Relaxed structures: R3m MoS2(0001) on P63mc CdS(0001)B

7 cells of MoS2(0001) on 4 of CdS(0001)B, with [5-4-10] along [11-20]; the film is strained by −1.3% and −1.3% in the plane and +1.0% along its normal. The learned potential PET-MAD placed the film on the substrate, for up to three pairs of terminations. DFT then relaxed up to 6 Å on each side of the interface, with the rest of the substrate held and the rest of the film rigid, and the same atoms of each slab alone.

The interface (28 Cd, 28 Mo and 84 S atoms), relaxed in r2SCAN+rVV10:
140
Lattice="8.2985 0 0 4.1492 7.1867 0 0 0 60.48" pbc="T T F"
Cd 4.296 2.491 7.44
Cd 8.172 2.491 7.44
Cd 6.229 5.843 7.446
S 6.235 0.998 7.486
S 2.083 1.212 7.548
S 3.968 4.913 7.494
S 8.49 4.913 7.498
Cd 6.229 1.141 10.004
Cd 4.1 4.825 10.014
Cd 8.352 4.825 10.016
Cd 2.08 1.206 10.127
S 4.177 2.412 10.884
S 8.28 2.411 10.884
S 6.226 5.973 10.885
S 10.375 5.995 10.95
Cd 4.149 2.396 13.435
Cd 8.298 2.396 13.435
Cd 6.224 5.989 13.435
Cd 10.373 5.989 13.435
S 2.075 1.198 14.275
S 6.224 1.198 14.275
S 4.149 4.791 14.275
S 8.299 4.791 14.275
Cd 2.075 1.198 16.816
Cd 6.224 1.198 16.816
Cd 4.149 4.791 16.816
Cd 8.299 4.791 16.816
S 4.149 2.396 17.655
S 8.298 2.396 17.655
S 6.224 5.989 17.655
S 10.373 5.989 17.655
Cd 4.149 2.396 20.196
Cd 8.298 2.396 20.196
Cd 6.224 5.989 20.196
Cd 10.373 5.989 20.196
S 2.075 1.198 21.036
S 6.224 1.198 21.036
S 4.149 4.791 21.036
S 8.299 4.791 21.036
Cd 2.075 1.198 23.577
Cd 6.224 1.198 23.577
Cd 4.149 4.791 23.577
Cd 8.299 4.791 23.577
S 8.295 2.402 24.356
S 6.229 5.985 24.353
S 10.366 5.984 24.358
S 4.147 2.395 24.522
Cd 8.258 2.577 26.862
Cd 6.375 5.889 26.858
Cd 10.201 5.88 26.863
Cd 4.13 2.381 27.103
S 6.276 1.139 27.779
S 1.97 1.153 27.764
S 4.148 4.87 27.775
S 8.284 4.786 27.999
Cd 12.438 7.174 28.823
S 2.767 1.114 31.325
S 5.714 2.153 31.318
S 8.686 3.168 31.31
S 3.34 4.186 31.32
S 6.312 5.222 31.31
S 9.275 6.251 31.31
S 8.093 0.088 31.376
Mo 4.54 0.775 32.892
Mo 7.491 1.821 32.893
Mo 2.162 2.822 32.893
Mo 5.123 3.858 32.889
Mo 8.092 4.88 32.877
Mo 11.041 5.89 32.894
Mo 5.743 6.93 32.898
S 8.09 0.089 34.45
S 2.764 1.115 34.464
S 5.718 2.149 34.46
S 8.682 3.175 34.457
S 3.345 4.191 34.462
S 6.319 5.217 34.457
S 9.271 6.244 34.457
S 6.305 0.433 37.565
S 0.97 1.46 37.565
S 3.934 2.486 37.565
S 6.898 3.513 37.565
S 9.862 4.54 37.565
S 4.527 5.567 37.565
S 7.491 6.593 37.565
Mo 8.084 0.09 39.131
Mo 2.749 1.117 39.131
Mo 5.713 2.144 39.131
Mo 8.677 3.17 39.131
Mo 3.342 4.197 39.131
Mo 6.306 5.224 39.131
Mo 9.27 6.25 39.131
S 6.306 0.432 40.696
S 0.971 1.459 40.696
S 3.935 2.486 40.696
S 6.899 3.512 40.696
S 9.863 4.539 40.696
S 4.528 5.566 40.696
S 7.492 6.593 40.696
S 4.527 0.775 43.829
S 7.491 1.802 43.829
S 2.156 2.829 43.829
S 5.12 3.855 43.829
S 8.083 4.882 43.829
S 11.047 5.909 43.829
S 5.712 6.935 43.829
Mo 6.306 0.433 45.395
Mo 0.971 1.459 45.395
Mo 3.935 2.486 45.395
Mo 6.899 3.513 45.395
Mo 9.862 4.539 45.395
Mo 4.527 5.566 45.395
Mo 7.491 6.593 45.395
S 4.528 0.775 46.96
S 7.492 1.801 46.96
S 2.157 2.828 46.96
S 5.12 3.855 46.96
S 8.084 4.881 46.96
S 11.048 5.908 46.96
S 5.713 6.935 46.96
S 8.075 0.098 49.996
S 2.74 1.125 49.996
S 5.704 2.151 49.996
S 8.667 3.178 49.996
S 3.333 4.205 49.996
S 6.296 5.231 49.996
S 9.26 6.258 49.996
Mo 4.518 0.78 51.559
Mo 7.482 1.807 51.559
Mo 2.147 2.833 51.559
Mo 5.111 3.86 51.559
Mo 8.075 4.887 51.559
Mo 11.038 5.913 51.559
Mo 5.704 6.94 51.559
S 8.075 0.096 53.125
S 2.741 1.123 53.125
S 5.704 2.15 53.125
S 8.668 3.176 53.125
S 3.333 4.203 53.125
S 6.297 5.23 53.125
S 9.261 6.256 53.125

The strained slab of R3m MoS2(0001) alone (28 Mo and 56 S atoms), relaxed in r2SCAN+rVV10:
84
Lattice="8.2985 0 0 4.1492 7.1867 0 0 0 35.84" pbc="T T F"
S 8.07 0.084 7.052
S 2.734 1.111 7.053
S 5.699 2.137 7.052
S 8.662 3.164 7.052
S 3.327 4.191 7.053
S 6.291 5.216 7.053
S 9.255 6.244 7.053
Mo 4.512 0.768 8.617
Mo 7.476 1.794 8.617
Mo 2.141 2.821 8.617
Mo 5.105 3.848 8.617
Mo 8.069 4.874 8.617
Mo 11.032 5.901 8.618
Mo 5.698 6.928 8.617
S 8.068 0.085 10.181
S 2.733 1.112 10.181
S 5.697 2.139 10.181
S 8.661 3.165 10.181
S 3.326 4.192 10.181
S 6.29 5.218 10.18
S 9.252 6.245 10.181
S 6.292 0.432 13.229
S 0.957 1.459 13.229
S 3.921 2.486 13.229
S 6.885 3.512 13.229
S 9.848 4.539 13.229
S 4.514 5.566 13.229
S 7.477 6.592 13.229
Mo 8.071 0.089 14.794
Mo 2.736 1.116 14.794
Mo 5.7 2.143 14.794
Mo 8.664 3.169 14.794
Mo 3.329 4.196 14.794
Mo 6.293 5.223 14.794
Mo 9.256 6.249 14.794
S 6.293 0.431 16.359
S 0.958 1.458 16.359
S 3.922 2.485 16.359
S 6.886 3.511 16.359
S 9.849 4.538 16.359
S 4.514 5.565 16.359
S 7.478 6.591 16.359
S 4.514 0.774 19.493
S 7.477 1.801 19.493
S 2.143 2.828 19.493
S 5.106 3.854 19.493
S 8.07 4.881 19.493
S 11.034 5.908 19.493
S 5.699 6.934 19.493
Mo 6.293 0.432 21.058
Mo 0.958 1.458 21.058
Mo 3.922 2.485 21.058
Mo 6.885 3.512 21.058
Mo 9.849 4.538 21.058
Mo 4.514 5.565 21.058
Mo 7.478 6.592 21.058
S 4.514 0.774 22.623
S 7.478 1.8 22.623
S 2.143 2.827 22.623
S 5.107 3.854 22.623
S 8.071 4.88 22.623
S 11.035 5.907 22.623
S 5.7 6.934 22.623
S 8.061 0.097 25.659
S 2.727 1.124 25.659
S 5.69 2.15 25.659
S 8.654 3.177 25.659
S 3.319 4.204 25.659
S 6.283 5.23 25.659
S 9.247 6.257 25.659
Mo 4.505 0.779 27.223
Mo 7.469 1.806 27.223
Mo 2.134 2.833 27.223
Mo 5.098 3.859 27.223
Mo 8.062 4.886 27.223
Mo 11.025 5.912 27.223
Mo 5.691 6.939 27.223
S 8.062 0.095 28.788
S 2.727 1.122 28.788
S 5.691 2.149 28.788
S 8.655 3.175 28.788
S 3.32 4.202 28.788
S 6.284 5.229 28.788
S 9.248 6.255 28.788

The interface (28 Cd, 28 Mo and 84 S atoms), relaxed in r2SCAN+rVV10:
140
Lattice="8.2985 0 0 4.1492 7.1867 0 0 0 61.44" pbc="T T F"
S 6.231 3.59 6.842
Cd 6.233 1.442 8.339
Cd 4.374 4.672 8.331
Cd 8.091 4.669 8.325
S 10.378 5.995 8.927
Cd 2.078 1.209 9.361
S 4.162 2.407 9.494
S 8.299 2.41 9.499
S 6.234 5.991 9.492
Cd 10.372 5.987 11.6
Cd 4.175 2.408 12.009
Cd 8.274 2.408 12.012
Cd 6.224 5.958 12.006
S 2.075 1.198 12.736
S 6.224 1.198 12.736
S 4.149 4.791 12.736
S 8.299 4.791 12.736
Cd 2.075 1.198 15.277
Cd 6.224 1.198 15.277
Cd 4.149 4.791 15.277
Cd 8.299 4.791 15.277
S 4.149 2.396 16.116
S 8.298 2.396 16.116
S 6.224 5.989 16.116
S 10.373 5.989 16.116
Cd 4.149 2.396 18.657
Cd 8.298 2.396 18.657
Cd 6.224 5.989 18.657
Cd 10.373 5.989 18.657
S 2.075 1.198 19.497
S 6.224 1.198 19.497
S 4.149 4.791 19.497
S 8.299 4.791 19.497
Cd 2.075 1.198 22.038
Cd 6.224 1.198 22.038
Cd 4.149 4.791 22.038
Cd 8.299 4.791 22.038
S 4.149 2.396 22.877
S 8.298 2.396 22.877
S 6.224 5.989 22.877
S 10.373 5.989 22.877
Cd 4.139 2.372 25.414
Cd 8.282 2.357 25.405
Cd 6.227 5.941 25.409
Cd 10.377 5.959 25.404
S 2.064 1.158 26.15
S 6.212 1.157 26.265
S 4.142 4.771 26.277
S 8.318 4.756 26.263
Cd 2.031 1.11 28.682
Cd 7.934 4.463 28.748
Cd 6.188 1.591 28.769
Cd 4.559 4.519 28.775
S 4.025 2.3 29.656
S 8.338 2.255 29.73
S 6.277 5.991 29.705
S 6.898 0.686 32.869
S 1.575 1.708 32.87
S 4.535 2.748 32.896
S 7.487 3.774 32.87
S 10.461 4.793 32.866
S 5.111 5.816 32.885
S 8.087 6.85 32.868
Mo 0.381 0.346 34.44
Mo 3.349 1.373 34.445
Mo 6.311 2.4 34.445
Mo 9.272 3.425 34.431
Mo 6.898 5.481 34.44
Mo 9.864 6.505 34.44
Mo 3.936 4.452 34.454
S 6.901 0.685 36.007
S 1.565 1.716 36.004
S 4.533 2.738 36.018
S 7.497 3.769 36.005
S 10.449 4.791 36.007
S 5.123 5.824 36.013
S 8.087 6.846 36.008
S 5.119 1.026 39.114
S 8.082 2.052 39.114
S 2.748 3.079 39.114
S 5.712 4.106 39.114
S 8.675 5.132 39.114
S 11.639 6.159 39.114
S 6.304 7.186 39.114
Mo 6.898 0.683 40.68
Mo 1.563 1.71 40.68
Mo 4.527 2.736 40.68
Mo 7.491 3.763 40.68
Mo 10.454 4.789 40.68
Mo 5.12 5.816 40.68
Mo 8.083 6.843 40.68
S 5.12 1.025 42.245
S 8.084 2.051 42.245
S 2.749 3.078 42.245
S 5.713 4.105 42.245
S 8.676 5.131 42.245
S 11.64 6.158 42.245
S 6.305 7.185 42.245
S 0.377 0.341 45.378
S 3.341 1.368 45.378
S 6.304 2.394 45.378
S 9.268 3.421 45.378
S 3.933 4.448 45.378
S 6.897 5.474 45.378
S 9.861 6.501 45.378
Mo 5.12 1.025 46.944
Mo 8.083 2.052 46.944
Mo 2.748 3.078 46.944
Mo 5.712 4.105 46.944
Mo 8.676 5.132 46.944
Mo 11.64 6.158 46.944
Mo 6.305 7.185 46.944
S 0.378 0.34 48.509
S 3.341 1.367 48.509
S 6.305 2.394 48.509
S 9.269 3.42 48.509
S 3.934 4.447 48.509
S 6.898 5.474 48.509
S 9.862 6.5 48.509
S 6.888 0.69 51.545
S 1.554 1.717 51.545
S 4.517 2.744 51.545
S 7.481 3.77 51.545
S 10.445 4.797 51.545
S 5.11 5.824 51.545
S 8.074 6.85 51.545
Mo 0.368 0.346 53.108
Mo 3.332 1.372 53.108
Mo 6.296 2.399 53.108
Mo 9.259 3.426 53.108
Mo 3.925 4.452 53.108
Mo 6.888 5.479 53.108
Mo 9.852 6.506 53.108
S 6.889 0.689 54.674
S 1.554 1.715 54.674
S 4.518 2.742 54.674
S 7.482 3.769 54.674
S 10.446 4.795 54.674
S 5.111 5.822 54.674
S 8.075 6.849 54.674
